Relaxed structures: amorphous Ge21Se47S20Te12

A learned potential made each cell by melting and quenching, and DFT then relaxed it at 0 K.

A cell of the glass, with its volume free (21 Ge, 20 S, 47 Se and 12 Te atoms), relaxed in r2SCAN+rVV10:
100
Lattice="14.51 0 0 0 14.51 0 0 0 14.51" pbc="T T T"
Ge 13.488 8.879 0.076
Se 12.059 1.433 0.233
Se 7.459 3.606 0.183
Se 4.793 10.58 0.288
S 8.69 9.434 0.429
Se 3.309 0.506 0.806
Ge 12.816 6.101 0.957
S 10.934 4.923 1.149
Te 3.359 3.07 1.206
Se 8.785 12.788 1.515
Se 14.352 4.451 1.72
Ge 12.317 3.254 1.757
Se 7.079 14.357 1.817
S 13.198 7.964 2.113
Te 5.85 3.186 2.171
Ge 4.466 9.399 2.337
Se 2.183 12.289 2.323
Se 12.581 13.442 2.271
Te 3.723 6.89 2.378
S 8.196 6.289 2.952
Ge 10.338 13.768 3.049
Se 9.68 1.566 3.098
Se 6.66 9.645 3.165
S 0.963 1.129 3.445
S 9.971 9.677 3.537
Se 5.993 13.051 3.55
Se 2.678 10.396 3.634
Te 13.488 11.542 3.755
Se 11.758 2.396 3.891
Ge 2.376 13.938 4.033
Ge 6.884 7.57 4.276
Se 9.251 5.133 4.494
Se 4.639 0.029 4.722
Se 4.75 6.747 4.804
Ge 11.181 11.086 4.8
Se 11.255 6.375 4.871
S 2.648 4.014 5.037
S 10.086 13.006 5.134
Ge 1.297 2.224 5.329
Ge 10.106 8.391 5.36
Te 6.88 3.053 5.672
Se 1.395 13.291 6.114
Se 7.95 8.059 6.325
Se 14.032 3.341 6.43
S 11.36 9.775 6.615
Ge 1.443 4.719 6.794
Te 4.718 11.385 6.801
Se 2.376 0.781 6.923
Se 8.984 2.633 6.931
S 0.791 6.848 6.915
Se 5.742 4.775 7.324
Se 3.838 9.122 7.528
Se 12.702 13.374 7.648
Te 7.833 0.43 7.816
S 0.224 10.275 7.94
Se 9.813 6.248 8.171
S 10.766 12.672 8.489
Se 2.658 4.265 8.783
Se 8.394 10.682 8.807
Te 6.269 12.091 8.939
Ge 2.116 9.767 9.026
Ge 0.336 6.765 9.126
Ge 14.069 12.07 9.116
Se 6.633 4.03 9.335
Se 11.747 5.617 9.343
Se 9.642 14.315 9.471
S 12.826 7.57 9.585
Se 1.541 13.255 9.654
Ge 8.157 5.782 9.859
Se 0.623 4.563 9.993
S 6.689 7.472 10.047
S 1.727 8.004 10.361
Ge 7.967 9.215 10.628
Se 2.675 11.44 10.62
Se 13.2 0.781 10.925
S 13.033 11.368 10.968
Te 10.312 3.035 11.189
Se 10.045 8.5 11.529
Se 3.431 0.245 11.551
Te 5.037 2.195 11.845
Se 7.322 1.21 12.016
Se 12.505 4.155 11.996
Se 8.913 5.002 11.988
S 6.693 10.446 11.999
Se 9.499 12.237 12.229
Ge 13.004 13.266 12.151
Te 4.128 7.189 12.415
Ge 13.366 2.149 12.884
S 10.976 13.519 13.197
S 1.016 2.552 13.29
Se 12.964 6.992 13.264
Ge 10.036 10.136 13.275
Ge 1.902 0.488 13.386
Se 0.3 13.235 13.791
Se 6.197 7.031 13.872
Ge 6.68 9.344 13.953
S 8.212 1.663 14.091
Te 1.384 9.763 14.123
Se 2.283 7.323 14.249
Se 12.037 10.753 14.425

A cell of the glass, with its volume free (21 Ge, 20 S, 47 Se and 12 Te atoms), relaxed in r2SCAN+rVV10:
100
Lattice="14.3807 0 0 0 14.3807 0 0 0 14.3807" pbc="T T T"
Ge 13.289 14.166 0.126
Te 3.643 1.476 0.162
Se 5.484 3.302 0.184
Ge 13.073 8.507 0.253
Te 9.045 1.366 0.478
Ge 9.807 7.4 0.528
Se 11.176 13.267 0.488
S 14.124 6.556 0.584
S 5.268 10.133 0.785
Se 0.71 12.856 1.048
Se 13.66 1.757 1.454
Se 8.661 9.129 1.643
Se 7.081 2.646 1.777
Se 10.974 6.12 2.133
S 12.535 9.671 2.076
Se 2.138 8.84 2.244
S 3.943 12.644 2.415
S 4.957 6.352 2.464
Ge 0.797 6.867 2.523
S 1.679 4.779 2.576
Ge 5.595 11.166 2.738
Ge 0.296 0.057 2.765
Te 10.225 0.424 2.792
S 7.529 12.317 2.916
Ge 11.968 7.924 3.326
Ge 3.951 8.06 3.535
Ge 3.562 5.143 3.731
Se 2.153 1.114 3.756
Se 8.322 5.822 4.156
S 13.796 7.079 4.309
Se 13.242 13.224 4.272
Ge 3.399 13.571 4.361
Se 8.682 1.793 4.518
Se 5.427 9.624 4.506
Se 4.704 3.31 4.678
Se 10.594 11.032 4.724
Te 10.016 3.958 4.766
Se 10.366 8.67 4.922
Se 8.4 11.751 4.899
Se 2.99 6.822 5.353
S 2.216 12.014 5.458
Se 5.083 0.132 5.737
Se 14.185 3.56 5.747
S 12.453 2.212 5.815
Se 6.622 5.92 5.763
Ge 13.317 0.143 6.278
Se 5.785 12.471 6.654
Te 11.105 6.048 6.859
Te 3.571 4.042 7.044
S 0.882 0.357 7.212
S 7.139 7.549 7.163
Se 13.248 10.361 7.18
Ge 3.59 11.692 7.166
S 3.714 9.479 7.459
Se 11.448 13.835 7.647
Se 7.896 0.851 7.913
Te 8.254 3.436 8.134
Ge 14.202 3.876 8.115
Te 12.802 8.062 8.249
Se 4.158 2.249 8.683
Se 1.44 5.569 8.747
Se 9.861 10.503 8.689
Ge 11.926 11.757 8.658
Se 12.053 4.767 8.869
S 2.78 12.648 9.017
Te 7.854 6.464 9.212
Te 0.247 1.64 9.327
Se 4.893 9.545 9.325
Ge 6.102 3.334 9.553
Se 10.914 8.81 9.891
Se 1.14 9.69 9.989
Ge 7.592 0.395 10.219
Se 5.673 5.595 10.194
Ge 3.154 10.859 10.312
Se 6.252 12.807 10.341
Se 10.871 1.708 10.544
Se 12.459 11.646 11.013
Ge 0.847 5.216 11.072
S 6.626 2.064 11.342
Se 9.632 14.239 11.315
Se 13.861 3.421 11.432
S 14.251 12.865 11.47
S 13.906 6.952 11.622
Te 9.936 3.656 11.883
Ge 1.042 8.507 12.014
Se 3.378 0.738 12.138
Ge 4.93 13.299 12.227
S 13.706 0.249 12.314
Se 7.109 8.862 12.303
Se 3.218 7.544 12.407
Se 2.656 5.266 12.607
Se 3.588 11.322 12.566
S 11.248 8.162 13.365
Se 0.146 10.025 13.598
Te 6.394 6.881 13.742
Se 8.093 12.29 13.667
S 8.535 5.839 13.888
Se 10.88 3.119 14.163
Se 6.225 13.624 14.226
Ge 7.33 10.117 14.3

A cell of the glass, with its volume free (21 Ge, 20 S, 47 Se and 12 Te atoms), relaxed in r2SCAN+rVV10:
100
Lattice="14.5298 0 0 0 14.5298 0 0 0 14.5298" pbc="T T T"
S 2.925 6.895 0.195
S 0.439 9.316 0.303
Se 9.115 1.434 0.537
S 12.388 11.593 0.83
Se 1.14 12.987 0.929
Se 6.197 8.198 1.008
S 9.594 9.8 1.01
Ge 7.383 10.272 1.079
Se 5.707 0.538 1.252
Se 0.67 4.518 1.46
Se 8 6.776 1.474
Ge 1.317 10.751 1.802
Se 8.483 3.297 1.891
Te 4.656 12.63 1.91
Se 12.707 7.517 1.97
Te 0.37 2.096 2.054
S 3.388 10.309 2.337
Se 4.176 5.037 3.2
Te 11.062 6.064 3.202
Te 6.945 11.76 3.172
Te 12.425 2.211 3.376
Se 3.937 2.7 3.441
Ge 1.811 5.455 3.362
Se 10.892 12.759 3.483
Te 7.49 1.546 3.62
S 1.687 7.671 3.606
Se 14.389 10.656 3.705
Ge 14.054 8.3 3.781
S 9.774 7.822 4.22
Te 12.829 14.204 4.319
Se 4.564 14.147 5.017
Se 9.451 2.479 5.086
Ge 2.559 2.776 5.393
Se 1.144 4.658 5.467
Se 9.64 12.511 5.452
S 1.199 0.991 5.715
Se 6.736 14.372 5.808
Te 4.111 10.43 5.877
Se 13.276 7.846 6.003
Se 6.775 5.761 6.097
Ge 10.87 7.836 6.154
Se 6.525 9.921 6.45
S 11.029 11.368 6.784
Se 3.708 12.754 6.803
Se 9.216 1.303 7.097
S 3.856 2.632 7.218
Se 10.513 5.765 7.299
Te 14.385 12.553 7.305
Se 13.042 3.149 7.404
Te 4.685 6.352 7.417
Se 9.939 9.596 7.505
Ge 0.479 1.741 7.7
Se 7.29 2.296 8.047
Ge 8.227 5.859 7.968
Ge 5.941 8.454 8.248
Se 2.221 3.212 8.566
Se 0.696 10.698 8.788
Se 14.121 14.475 8.971
Se 0.232 6.152 9.126
S 7.866 7.727 9.2
Te 5.574 13.562 9.32
Ge 13.346 4.257 9.449
Se 13.24 9.59 9.421
Se 8.018 3.993 9.463
Se 4.467 9.684 9.649
Se 3.358 12.828 10.31
Se 11.516 12.866 10.271
S 11.533 4.958 10.587
Se 2.682 0.463 10.984
Se 14.242 2.866 11.173
Ge 12.642 11.009 11.21
Se 10.342 1.596 11.373
Ge 0.967 6.286 11.372
S 1.741 8.356 11.472
S 6.375 14.171 11.545
S 2.551 4.745 11.718
Ge 5.243 9.203 11.844
Se 5.721 6.883 11.954
S 7.209 10.314 12.145
S 0.018 11.642 12.193
Ge 4.671 0.917 12.266
Se 5.814 3.018 12.286
Ge 12.857 4.433 12.336
Ge 11.267 14.146 12.256
S 11.261 9.744 12.433
Se 8.617 4.699 12.722
S 13.946 6.268 12.966
Ge 3.963 5.772 13.112
Ge 9.985 2.829 13.38
Se 3.843 10.342 13.397
Se 9.477 13.094 13.427
S 13.064 0.173 13.49
Ge 2.202 8.68 13.622
Se 6.671 11.672 13.803
Te 9.443 6.761 13.915
Ge 13.811 12.67 14.031
Ge 10.626 11.135 14.072
Se 11.986 3.659 14.348
Se 5.061 4.028 14.267
Se 3.762 0.557 14.416

A cell of the glass, with its volume free (21 Ge, 20 S, 47 Se and 12 Te atoms), relaxed in r2SCAN+rVV10:
100
Lattice="14.4652 0 0 0 14.4652 0 0 0 14.4652" pbc="T T T"
Te 6.663 3.126 0.205
Ge 1.791 6.625 0.174
Se 13.777 1.521 0.383
Se 12.71 7.87 0.415
Se 13.654 12.003 0.379
Ge 6.495 10.033 0.558
S 6.53 0.834 1.2
Se 4.315 3.113 1.232
Se 8.333 14.139 1.161
S 0.776 4.938 1.271
Ge 3.092 9.804 1.414
Se 8.579 10.747 1.5
Se 11.7 11.905 1.637
S 11.462 4.385 1.74
Se 1.485 8.138 1.975
Ge 11.676 6.586 2.1
Se 5.207 9.204 2.34
S 9.635 7.392 2.471
Se 2.457 11.76 2.566
Se 7.487 3.313 3.345
S 12.051 10.379 3.253
Ge 5.071 3.125 3.559
Ge 10.197 9.175 3.723
S 8.325 10.417 3.682
Se 13.144 6.763 3.948
Te 13.693 1.755 4
S 3.95 4.998 4.071
Se 10.497 0.336 4.177
S 2.634 10.521 4.393
Se 14.104 13.714 4.449
Se 4.704 1.098 4.681
Se 7.16 7.14 4.729
Ge 7.985 4.947 4.986
Te 8.436 13.555 5.024
Se 10.288 4.487 5.251
Ge 11.462 6.54 5.609
Ge 12.031 13.744 5.683
Se 0.978 5.546 5.817
S 10.5 8.533 5.849
Te 0.451 10.654 5.77
Te 2.504 1.716 5.924
Ge 3.298 5.173 6.223
Se 5.356 12.44 6.195
Se 11.081 11.781 6.646
Te 13.808 2.509 6.667
S 6.774 4.327 6.782
Ge 6.281 6.514 6.844
Se 7.957 0.855 6.866
S 4.143 7.058 7.106
Se 1.543 12.542 7.12
Se 12.368 0.615 7.628
S 12.866 10.924 7.591
Se 3.495 3.302 7.655
Ge 6.289 13.862 7.739
Se 12.226 6.116 7.811
Se 7.911 9.478 7.931
Ge 0.117 6.116 7.957
Te 3.519 11.52 8.267
Se 7.781 7.228 8.546
Se 1.131 7.999 8.978
Se 8.06 12.915 9.114
Te 4.875 0.899 9.341
S 0.414 4.626 9.622
S 8.117 2.698 9.819
S 10.542 8.512 9.84
Se 1.606 0.499 9.866
Te 7.285 10.701 10.138
Te 10.435 2.977 10.343
S 2.19 11.072 10.507
Te 13.46 11.356 10.519
Se 3.87 5.686 10.641
Ge 1.582 6.296 10.594
Se 11.085 12.356 10.619
S 4.5 7.781 10.805
Se 13.93 0.658 10.899
Ge 9.928 10.343 10.993
Se 6.921 4.04 11.115
Se 12.156 7.669 11.096
Ge 2.549 13.148 11.16
Se 4.875 13.709 11.263
Se 10.657 1.221 12.123
S 5.832 2.632 12.401
Se 12.866 4.516 12.598
Se 0.767 7.338 12.577
Se 1.88 2.985 12.704
Ge 0.622 0.947 12.934
Se 13.681 10.514 12.984
Ge 4.573 8.133 13.05
Ge 11.039 7.714 13.195
Se 9.911 9.793 13.281
Te 8 13.067 13.295
S 6.752 8.491 13.393
Se 1.88 13.488 13.436
S 9.574 6.019 13.482
Se 3.19 10.034 13.511
Se 5.751 11.99 13.816
Ge 11.01 4.398 14.028
Se 9.854 2.3 14.086
Ge 0.07 3.64 14.082
Se 4.099 6.194 14.309

A cell of the glass, with its volume free (21 Ge, 20 S, 47 Se and 12 Te atoms), relaxed in r2SCAN+rVV10:
100
Lattice="14.6373 0 0 0 14.6373 0 0 0 14.6373" pbc="T T T"
Te 13.596 3.825 0.107
Ge 12.551 10.492 0.15
Ge 0.033 13.278 0.443
S 8.033 4.283 0.493
Se 13.921 8.698 0.904
S 10.431 2.243 1.044
Se 13.356 0.501 1.118
Te 2.926 0.629 1.081
Ge 6.336 5.502 1.26
Se 7.173 0.361 1.744
Se 6.398 9.964 1.84
Te 9.451 11.132 1.78
S 1.133 11.932 1.871
Se 11.899 11.814 1.994
Ge 11.886 3.651 2.078
Se 4.851 3.837 2.124
Se 4.559 11.538 2.235
Ge 8.789 4.762 2.563
Se 10.916 5.739 2.636
Ge 9.157 1.393 2.68
Se 3.173 7.547 2.728
S 2.38 13.274 2.77
Se 14.548 5.95 2.851
S 7.326 6.372 3.067
Ge 12.482 0.443 3.365
Te 1.285 3.879 3.488
Ge 3.471 5.302 3.459
Se 5.739 0.501 3.636
Se 9.504 9.297 3.621
S 10.355 14.414 3.718
S 8.557 3.067 4.035
Ge 7.245 9.893 4.034
Se 12.647 2.692 4.11
Ge 5.438 12.802 4.064
Te 1.132 7.637 4.328
S 13.951 13.863 4.484
Te 13.215 10.013 4.742
S 7.397 12.024 4.735
Se 5.892 8.461 5.341
S 3.924 3.023 5.6
Se 4.523 5.142 5.601
Se 11.457 11.503 5.91
Se 3.935 12.902 5.913
Se 12.586 7.893 5.973
Ge 13.024 13.188 6.426
S 1.216 1.161 6.631
S 0.937 4.752 6.922
Se 9.047 6.663 7.149
Ge 2.333 3.021 7.238
Ge 7.333 8.329 7.201
Se 5.227 11.547 7.389
Se 8.37 10.396 7.545
Se 0.357 12.321 7.458
Se 11.929 0.334 7.559
Se 3.591 10.042 8.132
Se 4.54 0.942 8.179
Se 7.208 3.533 8.15
Se 13.083 8.385 8.222
Se 0.784 8.255 8.278
Ge 1.248 14.352 8.328
Ge 1.029 5.958 8.792
Ge 7.706 5.717 8.887
Se 5.967 7.362 8.903
Se 8.746 0.229 9.219
Se 3.642 2.911 9.193
Te 9.899 9.381 9.414
Se 3.361 13.959 9.35
Ge 12.671 14.331 9.737
Se 7.182 13.309 10.041
Ge 7.861 2.288 10.062
Se 2.98 5.781 10.138
S 0.127 0.342 10.151
S 3.039 10.693 10.182
Se 12.534 11.992 10.162
S 14.126 5.342 10.314
Se 10.205 11.675 10.483
Te 9.813 3.581 11.214
Se 8.397 5.726 11.151
S 6.074 1.889 11.389
Te 6.447 9.899 11.475
Se 11.829 1.007 11.571
Se 3.988 9.27 11.572
Ge 1.249 5.2 11.682
S 13.497 8.768 11.815
Se 11.339 8.385 11.97
Ge 6.772 14.48 12.043
Se 1.423 2.968 12.382
Te 5.162 4.639 12.938
Te 10.705 13.832 12.981
Se 5.092 13.241 13.142
S 1.425 6.674 13.381
Se 8.597 0.45 13.486
Se 12.34 5.64 13.463
Ge 13.968 7.4 13.538
Se 6.54 11.435 13.524
S 13.735 11.959 13.514
Se 10.435 9.766 13.918
S 1.715 14.235 13.92
Se 5.216 6.812 14.285
Te 2.993 3.528 14.402

A cell of the glass, with its volume free (21 Ge, 20 S, 47 Se and 12 Te atoms), relaxed in r2SCAN+rVV10:
100
Lattice="14.5464 0 0 0 14.5464 0 0 0 14.5464" pbc="T T T"
Se 8.847 11.911 0.031
S 7.006 3.568 0.249
Se 2.156 8.998 0.163
Se 5.308 11.567 0.437
Te 4.151 13.842 0.547
Te 6.028 7.866 0.902
S 8.242 5.039 0.953
Se 1.099 3.897 1.144
Se 11.707 3.909 1.585
Se 13.784 6.952 1.827
Se 5.719 0.683 2.075
Se 9.379 1.259 2.211
Te 3.785 2.282 2.271
Te 11.42 7.933 2.283
Ge 13.768 4.634 2.432
Se 7.014 6.129 2.45
Ge 1.686 9.204 2.483
Se 11.13 12.123 2.626
Se 14.151 10.33 2.844
Se 8.616 9.195 2.96
S 3.418 10.511 3.045
Ge 11.289 2.237 3.181
Se 13.157 0.749 3.316
Se 1.404 13.516 3.472
Se 7.387 12.803 3.584
Ge 9.241 11.322 3.821
Se 1.623 7.307 3.956
Ge 8.609 0.177 4.179
Ge 11.927 13.507 4.365
S 14.444 4.35 4.552
Ge 0.374 11.741 4.595
Se 12.067 8.398 4.696
Se 3.105 1.953 4.783
Se 7.228 1.978 4.858
Se 3.724 7.517 5.036
S 10.905 3.292 5.112
Te 3.376 14.029 5.12
Ge 3.508 9.866 5.181
Ge 8.811 8.654 5.347
S 10.24 14.221 5.655
Se 7.088 5.526 5.823
Se 10.484 7.055 5.796
S 13.122 12.316 5.829
Ge 12.991 3.283 5.931
S 5.387 10.884 5.871
S 9.48 10.717 5.951
Se 6.737 7.829 6.192
Se 1.579 10.646 6.339
Se 13.858 1.122 6.523
Te 5.738 1.092 6.752
Se 2.214 4.308 7.333
S 12.716 4.527 7.752
Se 0.165 7.536 7.933
Se 7.544 14.244 7.906
S 9.721 2.264 8.006
Se 7.037 4.675 8.001
Ge 5.269 10.846 8.125
Ge 0.242 5.186 8.325
S 7.454 10.568 8.443
Se 9.236 4.298 8.691
Se 14.146 1.047 8.84
Se 4.338 12.876 8.905
Se 3.737 9.308 9.066
S 8.651 1.045 9.268
Se 12.151 0.154 9.673
Ge 2.843 4.051 9.653
S 0.695 11.742 9.722
Se 3.67 1.874 9.758
Ge 2.878 11.345 9.968
S 9.15 8.013 10.067
Ge 13.984 8.008 10.128
S 12.547 9.738 10.149
Se 0.655 4.456 10.547
Se 4.253 5.811 10.5
Ge 8.175 10.002 10.487
Se 9.845 11.653 10.781
Se 11.468 1.946 11.133
Se 12.464 6.367 11.06
Ge 11.108 8.321 11.115
Se 6.21 4.748 11.197
Se 1.438 8.156 11.343
Se 6.748 13.48 11.606
Ge 0.87 12.219 11.923
S 0.697 14.431 11.961
S 6.624 9.846 12.079
S 3.008 11.564 12.184
Te 4.237 1.24 12.314
Te 7.659 0.994 12.85
Ge 10.486 11.182 13.02
Te 10.425 0.802 13.143
Ge 6.907 11.771 13.234
Se 10.716 8.859 13.391
S 3.61 3.228 13.486
Ge 5.446 4.564 13.452
Te 0.348 7.463 13.617
Se 12.309 12.648 13.553
Te 14.437 2.946 13.689
Se 14.195 11.22 13.684
Te 0.157 0.265 14.311
Se 4.251 6.423 14.322
